Relaxed structures from a DFT study of an O vacancy near the interface of monoclinic HfO2(001) on amorphous SiO2

They can include metastable forms and reference structures, such as a clean host or a free molecule. Learned potentials proposed many of the starting structures, and made any amorphous part.

A periodic cell (Hf50O177Si39, charge +2), relaxed in r2SCAN:
266
Lattice="11.4649 0 0 0.1224 11.5557 0 0 0 26.6217" pbc="T T T"
O 0.673 4.112 -0.001
O 10.579 1.864 0.092
O 2.923 8.643 0.088
O 7.983 8.859 0.143
O 3.508 11.314 0.113
O 1.24 6.731 0.168
O 6.284 4.187 0.319
O 9.693 5.267 0.444
O 2.85 2.31 0.478
O 0.628 9.306 0.52
O 7.492 0.177 0.725
O 5.462 7.038 0.773
Hf 5.698 11.381 0.851
Hf 10.041 9.021 1.002
Hf 3.559 6.844 1.076
Hf 0.848 2.224 1.234
Hf 7.874 4.457 1.301
Hf 9.183 0.764 1.427
Hf 4.848 3.21 1.45
Hf 0.192 5.593 1.582
Hf 2.452 10.107 1.564
O 3.668 4.887 1.673
Hf 6.877 7.95 1.717
O 1.255 0.319 1.77
O 8.375 2.645 1.83
O 10.68 7.338 1.986
O 5.936 9.684 1.951
O 5.542 1.437 2.421
O 10.196 10.666 2.409
O 0.963 3.785 2.519
O 7.806 6.148 2.473
O 3.353 8.359 2.573
O 10.879 1.739 2.737
O 8.673 8.649 2.737
O 3.96 10.97 2.743
O 6.356 3.991 2.842
O 1.773 6.284 2.773
O 3.607 2.862 3.224
O 10.361 5.099 3.187
O 8.229 0.55 3.327
O 1.318 9.743 3.282
O 5.938 7.558 3.518
Hf 0.256 0.003 3.682
Hf 7.204 2.263 3.742
Hf 2.655 4.605 3.712
Hf 9.539 6.958 3.733
Hf 4.901 9.344 3.79
Hf 4.02 1.053 4.064
Hf 8.717 10.282 4.134
Hf 10.9 3.348 4.167
Hf 6.362 5.665 4.213
Hf 1.811 7.933 4.163
O 1.988 0.783 4.402
O 8.905 3.043 4.516
O 4.357 5.384 4.458
O 6.702 10.023 4.481
O 11.275 7.542 4.56
O 5.913 1.306 5.067
O 1.355 3.634 5.083
O 8.269 5.927 5.125
O 10.6 10.549 5.057
O 3.689 8.246 5.166
O 11.194 1.469 5.338
O 6.648 3.774 5.403
O 2.099 6.074 5.402
O 8.997 8.379 5.381
O 4.411 10.729 5.351
O 3.632 2.047 5.906
O 10.539 4.389 5.95
O 1.397 8.963 5.926
O 8.32 11.28 5.951
O 5.989 6.566 6.068
Hf 1.629 1.731 6.306
Hf 6.317 10.954 6.333
Hf 8.521 4.053 6.38
Hf 3.956 6.35 6.398
Hf 10.883 8.615 6.368
Hf 9.94 0.417 6.736
Hf 5.354 2.748 6.749
Hf 0.804 5.065 6.805
Hf 7.731 7.342 6.815
Hf 3.14 9.651 6.768
O 2.166 11.441 7.042
O 9.004 2.236 7.144
O 4.389 4.526 7.141
O 6.733 9.108 7.105
O 11.348 6.855 7.243
O 6.238 1.037 7.679
O 1.672 3.346 7.703
O 10.908 10.266 7.652
O 8.602 5.644 7.782
O 4.028 7.944 7.772
O 4.804 10.511 7.942
O 0.127 1.282 7.955
O 7.039 3.616 8.01
O 2.467 5.91 8.045
O 9.373 8.187 8.036
O 8.858 0.082 8.532
O 4.293 2.423 8.545
O 2.027 9.291 8.511
O 11.171 4.702 8.622
O 6.692 7.03 8.695
Hf 7.93 1.865 8.931
Hf 1.104 11.104 8.896
Hf 3.335 4.201 8.994
Hf 5.681 8.797 8.966
Hf 10.246 6.51 9.089
Hf 4.716 0.591 9.306
Hf 0.17 2.889 9.386
Hf 9.39 9.823 9.376
Hf 7.106 5.2 9.463
Hf 2.504 7.549 9.477
O 2.72 0.242 9.675
O 7.398 9.548 9.723
O 9.651 2.43 9.889
O 5.098 4.88 9.872
O 0.54 7.093 9.937
O 11.272 10.125 10.215
O 6.601 0.84 10.27
O 2.029 3.175 10.298
O 8.976 5.389 10.423
O 4.44 7.729 10.403
O 0.468 0.987 10.548
O 5.143 10.229 10.528
O 7.347 3.289 10.553
O 2.836 5.6 10.654
O 9.697 7.931 10.719
O 4.319 1.62 11.078
O 2.118 8.841 11.114
O 8.968 10.956 11.144
O 11.257 3.864 11.272
Hf 2.314 1.202 11.538
O 6.711 6.098 11.508
Hf 9.22 3.615 11.619
Hf 7.06 10.463 11.62
Hf 4.704 5.912 11.655
Hf 0.117 8.265 11.722
Hf 6.131 2.197 11.813
Hf 10.747 11.547 11.839
Hf 3.862 9.464 11.918
Hf 1.544 4.598 12.052
Hf 8.407 7.016 12.348
O 7.517 8.747 12.349
O 3.026 11.14 12.368
O 4.996 3.852 12.511
O 1.457 6.888 12.589
O 10.997 9.847 12.719
O 9.628 1.661 12.824
O 2.519 2.886 12.836
O 7.204 0.668 12.901
O 4.008 7.704 13.014
O 0.683 0.666 13.149
O 7.597 3.079 13.069
O 9.351 4.938 13.101
O 5.452 10.494 13.112
O 10.465 7.085 13.172
O 3.275 5.39 13.299
Si 3.971 3.084 13.545
O 4.761 1.585 13.609
Si 2.711 6.887 13.609
Si 8.234 1.712 13.676
O 0.469 4.797 13.681
Si 10.579 5.603 13.943
Si 5.004 0.04 14.255
O 7.989 6.904 14.309
O 1.581 9.838 14.271
Si 0.8 11.299 14.467
O 3.794 3.458 15.063
O 2.294 7.419 15.086
O 3.899 11.04 15.11
O 10.755 11.033 15.061
O 8.158 1.705 15.302
O 6.107 0.252 15.406
O 10.373 5.446 15.546
Si 1.579 8.81 15.537
O 8.929 9.091 15.475
O 1.481 0.435 15.715
Si 8.114 7.689 15.687
O 11.49 8.639 15.93
Si 10.302 9.76 15.972
Si 6.833 1.411 16.245
O 6.642 8.006 16.268
Si 2.851 11.141 16.317
O 5.923 2.76 16.452
Si 4.518 3.589 16.48
O 4.657 5.187 16.709
O 2.384 9.62 16.705
O 8.812 6.872 16.939
Si 10.088 5.897 17.062
O 3.446 3.024 17.544
O 10.123 10.273 17.484
O 3.33 0.362 17.592
O 4.446 7.74 17.552
O 7.128 0.802 17.717
O 11.365 6.688 17.662
Si 5.955 8.356 17.662
Si 4.004 6.195 17.798
O 6.154 9.927 17.921
O 2.416 6.065 17.96
O 9.87 4.692 18.187
Si 2.949 1.737 18.364
O 1.365 1.765 18.67
Si 1.051 6.412 18.741
Si 6.924 11.108 18.72
O 6.575 7.602 18.995
Si 9.951 10.564 19.045
O 4.694 5.706 19.193
O 10.623 0.368 19.411
O 8.354 10.667 19.365
Si 10.6 4.391 19.624
O 3.81 1.769 19.721
O 0.546 5.177 19.677
O 1.258 7.705 19.668
Si 0.246 1.483 19.813
Si 5.963 6.404 19.855
O 10.625 9.364 19.92
O 5.875 11.482 19.899
O 10.854 2.848 19.988
O 7.115 5.292 20.174
O 1.67 10.143 20.433
Si 0.609 8.914 20.494
Si 4.642 0.789 20.676
O 9.633 4.94 20.868
O 1.05 1.03 21.174
Si 8.127 4.832 21.334
O 5.405 6.854 21.352
O 3.654 11.51 21.527
O 5.525 1.747 21.63
Si 2.044 11.255 21.557
O 7.688 3.391 21.94
O 0.461 8.473 22.058
O 5.298 4.293 22.294
Si 6.204 2.911 22.431
Si 5.758 5.806 22.487
O 7.541 5.932 22.585
O 1.585 10.643 23.009
Si 0.672 9.335 23.41
O 6.209 2.43 23.978
O 5.684 6.277 24.023
O 10.692 9.768 23.977
Si 7.243 6.741 24.177
O 10.21 0.711 24.325
O 1.885 4.637 24.327
O 7.244 8.308 24.289
O 11.353 2.983 24.379
O 3.669 1.403 24.628
O 1.337 8.434 24.584
O 8.261 10.576 24.584
O 10.83 5.521 24.695
Si 9.825 10.809 24.833
Si 4.979 2.306 25
Si 0.421 4.357 25.026
O 4.342 3.824 25.062
Si 3.244 4.927 25.077
O 8.241 5.988 25.145
Si 11.18 1.614 25.199
Si 7.308 9.546 25.397
O 1.211 1.048 25.63
Si 9.771 6.21 25.724
O 3.536 6.288 25.694
O 5.932 10.229 25.804
Si 2.825 1.07 25.99
O 10.162 7.718 25.988
Si 1.421 8.233 26.182
O 10.028 10.788 26.445
O 5.36 1.797 26.474

A periodic cell (Hf50O177Si39, charge +2), relaxed in HSE06:
266
Lattice="11.4649 0 0 0.1224 11.5557 0 0 0 26.6217" pbc="T T T"
O 10.844 1.67 0.06
O 0.49 4.095 0.124
O 3.03 8.588 0.053
O 8 8.832 0.07
O 3.459 11.382 0.065
O 1.462 6.684 0.17
O 6.532 4.287 0.354
O 3.487 4.687 0.378
O 9.742 5.37 0.405
O 0.718 9.273 0.505
O 5.387 7.159 0.574
O 7.512 0.262 0.671
Hf 5.729 11.477 0.833
Hf 10.08 9.019 0.964
Hf 3.579 6.759 1.172
Hf 0.891 2.264 1.329
Hf 9.238 0.755 1.365
Hf 8.117 4.496 1.383
Hf 5.091 3.524 1.524
Hf 2.498 10.108 1.514
Hf 0.207 5.612 1.599
Hf 6.825 7.963 1.607
O 1.373 0.38 1.759
O 8.561 2.634 1.794
O 5.978 9.743 1.925
O 10.749 7.364 1.988
O 10.272 10.675 2.35
O 5.602 1.599 2.425
O 7.811 6.253 2.378
O 4.472 5.352 2.476
O 0.948 3.85 2.59
O 3.347 8.373 2.555
O 10.936 1.746 2.726
O 1.901 6.214 2.749
O 8.687 8.679 2.674
O 4.021 11.031 2.676
O 3.451 2.875 2.912
O 6.616 3.981 2.895
O 10.249 5.073 3.077
O 8.26 0.515 3.245
O 1.369 9.776 3.244
O 5.893 7.585 3.429
Hf 0.293 0.003 3.663
Hf 9.484 6.975 3.694
Hf 7.264 2.207 3.764
Hf 2.73 4.608 3.803
Hf 4.92 9.382 3.754
Hf 4.024 1.135 3.974
Hf 6.174 5.686 4.141
Hf 8.725 10.28 4.098
Hf 10.905 3.377 4.177
Hf 1.814 7.955 4.16
O 2.014 0.816 4.384
O 8.952 2.994 4.541
O 11.273 7.524 4.536
O 6.716 10.012 4.479
O 4.363 5.048 4.867
O 5.889 1.301 5.022
O 8.169 5.947 5.029
O 10.597 10.577 5.014
O 1.349 3.675 5.114
O 3.686 8.273 5.145
O 11.233 1.494 5.325
O 9.003 8.383 5.34
O 4.413 10.765 5.306
O 6.683 3.734 5.418
O 2.123 6.12 5.408
O 3.632 2.208 5.765
O 10.526 4.487 5.881
O 1.389 9.008 5.878
O 8.317 11.346 5.881
O 5.937 6.66 5.987
Hf 1.652 1.767 6.29
Hf 8.509 4.083 6.349
Hf 10.881 8.627 6.34
Hf 6.314 10.993 6.3
Hf 3.95 6.346 6.48
Hf 9.934 0.453 6.71
Hf 5.336 2.817 6.742
Hf 3.143 9.681 6.741
Hf 0.788 5.095 6.81
Hf 7.69 7.362 6.757
O 2.201 11.486 7.031
O 6.747 9.152 7.102
O 9.03 2.279 7.151
O 11.365 6.895 7.246
O 4.508 4.61 7.35
O 6.212 1.093 7.639
O 10.897 10.296 7.606
O 1.664 3.376 7.703
O 8.577 5.694 7.716
O 4.003 7.992 7.78
O 0.132 1.299 7.936
O 4.808 10.536 7.911
O 7.057 3.636 8.011
O 9.365 8.208 8.005
O 2.459 5.914 8.059
O 8.822 0.089 8.476
O 4.21 2.405 8.484
O 2.002 9.312 8.471
O 11.136 4.713 8.577
O 6.638 7.029 8.634
Hf 7.922 1.886 8.91
Hf 5.673 8.818 8.946
Hf 1.093 11.123 8.871
Hf 3.332 4.213 9.034
Hf 10.22 6.532 9.064
Hf 4.691 0.613 9.283
Hf 9.365 9.845 9.346
Hf 0.149 2.907 9.376
Hf 7.075 5.22 9.446
Hf 2.476 7.583 9.476
O 2.705 0.241 9.677
O 7.388 9.535 9.733
O 9.643 2.422 9.886
O 0.519 7.102 9.929
O 5.097 4.845 9.952
O 6.567 0.87 10.24
O 11.24 10.159 10.174
O 1.994 3.192 10.312
O 8.948 5.378 10.348
O 4.419 7.751 10.392
O 0.464 1.006 10.536
O 7.343 3.299 10.535
O 5.132 10.245 10.509
O 2.831 5.618 10.661
O 9.683 7.925 10.71
O 4.296 1.668 11.041
O 2.092 8.853 11.096
O 8.947 10.988 11.102
O 11.232 3.905 11.237
Hf 2.305 1.22 11.528
O 6.705 6.152 11.501
Hf 9.201 3.636 11.588
Hf 7.046 10.488 11.603
Hf 4.695 5.93 11.669
Hf 0.089 8.264 11.714
Hf 10.606 0.011 11.811
Hf 6.107 2.232 11.794
Hf 3.843 9.482 11.899
Hf 1.523 4.615 12.048
O 3.004 11.153 12.349
Hf 8.377 7.061 12.389
O 7.524 8.804 12.384
O 4.988 3.878 12.533
O 1.432 6.891 12.58
O 10.978 9.862 12.678
O 9.605 1.675 12.8
O 2.508 2.905 12.836
O 7.177 0.698 12.865
O 7.588 3.098 13.042
O 3.975 7.721 12.998
O 0.644 0.654 13.149
O 9.312 4.986 13.054
O 5.42 10.514 13.092
O 10.442 7.107 13.194
O 3.252 5.404 13.297
Si 3.956 3.107 13.549
O 4.742 1.606 13.577
Si 8.213 1.729 13.648
Si 2.686 6.9 13.599
O 0.424 4.802 13.658
Si 10.539 5.607 13.932
Si 4.974 0.065 14.23
O 7.962 6.923 14.341
O 1.547 9.825 14.261
Si 0.747 11.272 14.458
O 10.707 10.981 15.046
O 3.803 3.468 15.069
O 2.279 7.423 15.074
O 3.854 11.114 15.087
O 8.135 1.711 15.27
O 6.087 0.26 15.369
O 10.318 5.386 15.524
Si 1.574 8.811 15.536
O 8.917 9.038 15.595
O 1.411 0.407 15.717
Si 8.095 7.636 15.759
O 11.5 8.634 15.967
Si 10.299 9.736 16.013
Si 6.824 1.399 16.223
Si 2.813 11.158 16.302
O 6.629 7.912 16.362
O 5.916 2.741 16.46
Si 4.517 3.577 16.494
O 4.662 5.168 16.748
O 2.407 9.621 16.676
O 8.788 6.769 16.971
Si 10.069 5.801 17.058
O 3.438 3.008 17.541
O 10.176 10.297 17.508
O 3.279 0.364 17.588
O 11.353 6.596 17.623
O 4.417 7.709 17.598
O 7.14 0.758 17.672
Si 5.928 8.308 17.737
Si 3.981 6.162 17.831
O 6.175 9.881 17.927
O 2.393 6.016 17.956
O 9.874 4.599 18.187
Si 2.946 1.735 18.383
O 1.371 1.783 18.721
Si 1.023 6.36 18.725
Si 6.943 11.081 18.694
O 6.48 7.591 19.117
Si 9.967 10.567 19.066
O 4.634 5.671 19.235
O 10.628 0.369 19.448
O 8.368 10.662 19.353
Si 10.578 4.355 19.649
O 1.211 7.673 19.622
O 3.846 1.759 19.713
O 0.515 5.154 19.689
Si 0.257 1.472 19.86
Si 5.882 6.358 19.942
O 10.615 9.359 19.943
O 5.896 11.469 19.857
O 10.863 2.83 20.065
O 7.059 5.261 20.199
O 1.673 10.09 20.384
Si 0.601 8.875 20.478
Si 4.676 0.763 20.655
O 9.586 4.94 20.852
O 1.076 0.967 21.191
Si 8.086 4.813 21.344
O 5.299 6.729 21.447
Si 2.085 11.183 21.508
O 3.686 11.449 21.457
O 5.574 1.664 21.641
O 7.729 3.345 21.935
O 0.476 8.417 22.04
O 5.34 4.162 22.329
Si 6.276 2.811 22.452
Si 5.678 5.684 22.582
O 7.478 5.887 22.607
O 1.689 10.529 22.949
Si 0.725 9.283 23.383
O 10.762 9.786 23.932
O 6.354 2.281 23.986
O 5.663 6.183 24.109
Si 7.2 6.734 24.16
O 10.118 0.721 24.308
O 7.105 8.302 24.264
O 11.459 2.912 24.438
O 3.885 1.114 24.467
O 8.274 10.496 24.498
O 1.381 8.393 24.574
O 1.947 4.6 24.718
O 10.857 5.475 24.677
O 4.323 3.612 24.794
Si 9.821 10.777 24.767
Si 5.06 2.174 24.938
O 1.228 0.611 25.13
Si 11.285 1.46 25.102
Si 0.404 4.312 25.116
O 8.31 6.09 25.077
Si 7.287 9.539 25.351
Si 2.761 0.857 25.602
Si 3.034 3.912 25.678
Si 9.822 6.257 25.658
O 5.968 10.307 25.806
O 10.294 7.734 25.954
Si 1.519 8.202 26.168
O 2.504 2.402 26.324
O 10.021 10.734 26.382
O 5.267 1.896 26.517

A periodic cell (Hf50O177Si39, charge +1, net moment 1 μB), relaxed in HSE06:
266
Lattice="11.4649 0 0 0.1224 11.5557 0 0 0 26.6217" pbc="T T T"
O 10.564 1.879 0.085
O 2.924 8.664 0.075
O 8.001 8.821 0.095
O 3.508 11.303 0.098
O 1.291 6.733 0.188
O 6.256 4.15 0.306
O 2.836 2.274 0.511
O 9.721 5.269 0.464
O 0.635 9.307 0.512
O 7.503 0.226 0.663
O 5.47 7.03 0.757
Hf 5.731 11.386 0.755
Hf 3.566 6.83 0.991
Hf 10.046 9.015 0.973
Hf 0.844 2.229 1.216
Hf 7.851 4.47 1.256
Hf 9.183 0.783 1.409
Hf 4.809 3.21 1.413
Hf 0.189 5.589 1.565
Hf 2.453 10.105 1.554
O 3.662 4.909 1.697
Hf 6.874 7.965 1.674
O 1.246 0.316 1.77
O 8.375 2.67 1.819
O 5.928 9.705 1.913
O 10.685 7.345 1.985
O 5.527 1.448 2.388
O 7.801 6.158 2.442
O 10.184 10.679 2.394
O 0.951 3.786 2.511
O 3.342 8.345 2.546
O 10.877 1.742 2.727
O 8.67 8.657 2.71
O 6.356 4.007 2.82
O 1.74 6.276 2.792
O 3.934 10.96 2.76
O 3.599 2.866 3.214
O 10.368 5.109 3.19
O 8.208 0.555 3.29
O 1.311 9.741 3.271
O 5.942 7.568 3.486
Hf 0.257 0.001 3.659
Hf 7.194 2.276 3.701
Hf 2.658 4.616 3.691
Hf 9.54 6.963 3.705
Hf 4.896 9.342 3.756
Hf 4.014 1.056 4.036
Hf 10.895 3.353 4.149
Hf 1.804 7.931 4.138
Hf 8.71 10.292 4.104
Hf 6.357 5.678 4.18
O 1.982 0.792 4.398
O 8.898 3.042 4.505
O 4.357 5.391 4.459
O 6.698 10.025 4.465
O 11.268 7.555 4.555
O 5.903 1.318 5.041
O 10.586 10.557 5.04
O 1.345 3.643 5.076
O 8.257 5.935 5.101
O 3.68 8.256 5.145
O 11.195 1.47 5.327
O 4.418 10.726 5.339
O 6.645 3.78 5.383
O 2.103 6.078 5.396
O 8.995 8.386 5.363
O 3.631 2.052 5.89
O 10.534 4.391 5.936
O 1.397 8.967 5.912
O 8.317 11.298 5.919
O 5.989 6.588 6.04
Hf 1.629 1.742 6.283
Hf 8.519 4.059 6.348
Hf 10.884 8.625 6.345
Hf 6.318 10.967 6.303
Hf 3.96 6.361 6.372
Hf 9.935 0.425 6.714
Hf 5.35 2.76 6.723
Hf 3.136 9.663 6.743
Hf 0.801 5.074 6.785
Hf 7.727 7.356 6.788
O 2.164 11.451 7.034
O 9.001 2.243 7.134
O 4.392 4.539 7.133
O 6.741 9.128 7.101
O 11.339 6.86 7.228
O 10.902 10.281 7.635
O 6.23 1.053 7.658
O 1.672 3.358 7.697
O 8.591 5.661 7.753
O 4.022 7.961 7.753
O 0.128 1.291 7.944
O 4.808 10.522 7.927
O 7.046 3.625 7.989
O 2.47 5.92 8.026
O 9.375 8.196 8.026
O 8.844 0.083 8.508
O 4.299 2.438 8.531
O 2.03 9.308 8.496
O 11.174 4.709 8.603
O 6.686 7.04 8.668
Hf 7.928 1.872 8.905
Hf 5.682 8.809 8.941
Hf 1.104 11.114 8.876
Hf 3.338 4.213 8.969
Hf 10.242 6.513 9.066
Hf 4.711 0.602 9.286
Hf 0.167 2.898 9.371
Hf 7.113 5.212 9.431
Hf 9.381 9.833 9.361
Hf 2.496 7.559 9.452
O 2.717 0.266 9.664
O 7.396 9.543 9.733
O 9.649 2.433 9.876
O 5.106 4.901 9.855
O 0.534 7.11 9.915
O 11.259 10.145 10.194
O 6.591 0.856 10.252
O 2.027 3.192 10.297
O 8.976 5.367 10.369
O 4.432 7.747 10.381
O 0.477 1.001 10.546
O 7.346 3.297 10.528
O 5.142 10.239 10.512
O 2.841 5.611 10.623
O 9.694 7.918 10.725
O 4.32 1.626 11.067
O 2.11 8.842 11.094
O 8.965 10.968 11.127
O 11.255 3.876 11.245
Hf 2.326 1.223 11.529
O 6.724 6.136 11.506
Hf 9.219 3.636 11.586
Hf 4.715 5.934 11.616
Hf 7.057 10.481 11.606
Hf 0.106 8.266 11.703
Hf 10.626 0.001 11.822
Hf 6.128 2.217 11.792
Hf 3.847 9.48 11.893
Hf 1.551 4.606 12.021
O 2.999 11.146 12.343
Hf 8.389 7.055 12.417
O 7.522 8.789 12.39
O 5.006 3.876 12.474
O 1.449 6.877 12.554
O 11.002 9.854 12.692
O 9.622 1.666 12.801
O 2.537 2.908 12.848
O 7.193 0.69 12.877
O 7.607 3.091 13.041
O 3.992 7.718 12.988
O 9.336 4.976 13.072
O 5.43 10.532 13.088
O 0.656 0.649 13.168
O 10.461 7.102 13.195
O 3.279 5.399 13.251
Si 3.993 3.143 13.54
O 4.764 1.63 13.606
Si 8.233 1.722 13.649
O 0.46 4.796 13.639
Si 2.704 6.887 13.571
Si 10.578 5.602 13.925
Si 4.994 0.076 14.235
O 1.564 9.805 14.258
O 7.971 6.939 14.38
Si 0.76 11.251 14.463
O 3.924 3.593 15.045
O 2.281 7.39 15.049
O 10.719 10.965 15.052
O 3.87 11.11 15.077
O 8.16 1.699 15.272
O 6.104 0.255 15.382
O 10.391 5.399 15.521
Si 1.584 8.778 15.521
O 8.916 9.042 15.644
O 1.426 0.368 15.732
Si 8.122 7.621 15.816
O 11.508 8.613 15.953
Si 10.316 9.725 16.027
Si 6.856 1.387 16.234
Si 2.835 11.113 16.297
O 5.953 2.726 16.478
Si 4.564 3.574 16.511
O 6.682 7.847 16.5
O 2.434 9.572 16.658
O 4.733 5.127 16.91
O 8.867 6.759 16.993
Si 10.151 5.797 17.059
O 3.433 2.929 17.455
O 10.237 10.293 17.522
O 3.307 0.292 17.595
O 11.424 6.605 17.639
O 4.437 7.699 17.639
O 7.181 0.755 17.685
Si 5.932 8.326 17.827
Si 4.029 6.156 17.943
O 6.194 9.909 17.906
O 2.441 5.985 18.024
O 9.964 4.572 18.149
Si 2.976 1.683 18.353
O 1.407 1.731 18.703
Si 6.976 11.078 18.706
Si 1.066 6.365 18.77
Si 10.01 10.563 19.078
O 6.378 7.751 19.306
O 8.406 10.641 19.349
O 4.643 5.756 19.39
O 10.658 0.367 19.469
Si 10.602 4.345 19.645
O 3.895 1.748 19.668
O 0.53 5.172 19.726
O 1.276 7.69 19.652
Si 0.301 1.464 19.859
O 5.931 11.449 19.88
O 10.926 2.825 20.044
O 10.69 9.372 19.952
Si 5.843 6.491 20.15
O 7.076 5.492 20.378
O 1.762 10.114 20.444
Si 0.675 8.905 20.503
Si 4.741 0.807 20.654
O 9.584 4.88 20.794
O 1.123 0.993 21.197
O 5.694 1.77 21.526
Si 8.162 5.06 21.487
O 3.745 11.542 21.518
O 5.18 6.817 21.643
Si 2.143 11.234 21.562
O 7.592 3.659 22.125
O 0.533 8.467 22.063
O 5.009 4.183 22.2
Si 6.145 3 22.413
O 8.192 6.244 22.616
Si 4.989 5.685 22.76
O 1.699 10.61 23.009
Si 0.742 9.336 23.409
O 6.086 2.458 23.938
O 6.007 5.875 23.967
Si 7.43 6.664 23.99
O 10.781 9.819 23.963
O 1.858 4.733 24.249
O 10.178 0.728 24.335
O 7.133 8.211 24.255
O 11.406 2.976 24.374
O 8.305 10.452 24.517
O 3.593 1.413 24.618
O 1.365 8.417 24.584
Si 3.327 5.096 24.737
O 10.835 5.502 24.71
Si 9.837 10.797 24.811
Si 4.881 2.354 24.976
Si 0.464 4.367 25.009
O 4.215 3.837 25.112
Si 11.17 1.623 25.195
O 8.26 6.046 25.223
Si 7.311 9.445 25.318
O 3.56 6.347 25.605
O 1.183 1.037 25.667
Si 9.79 6.204 25.73
O 5.979 10.205 25.757
Si 2.805 1.062 25.999
O 10.241 7.703 25.999
Si 1.427 8.231 26.181
O 5.299 1.794 26.428
O 10.021 10.781 26.424
O 0.689 4.108 26.607
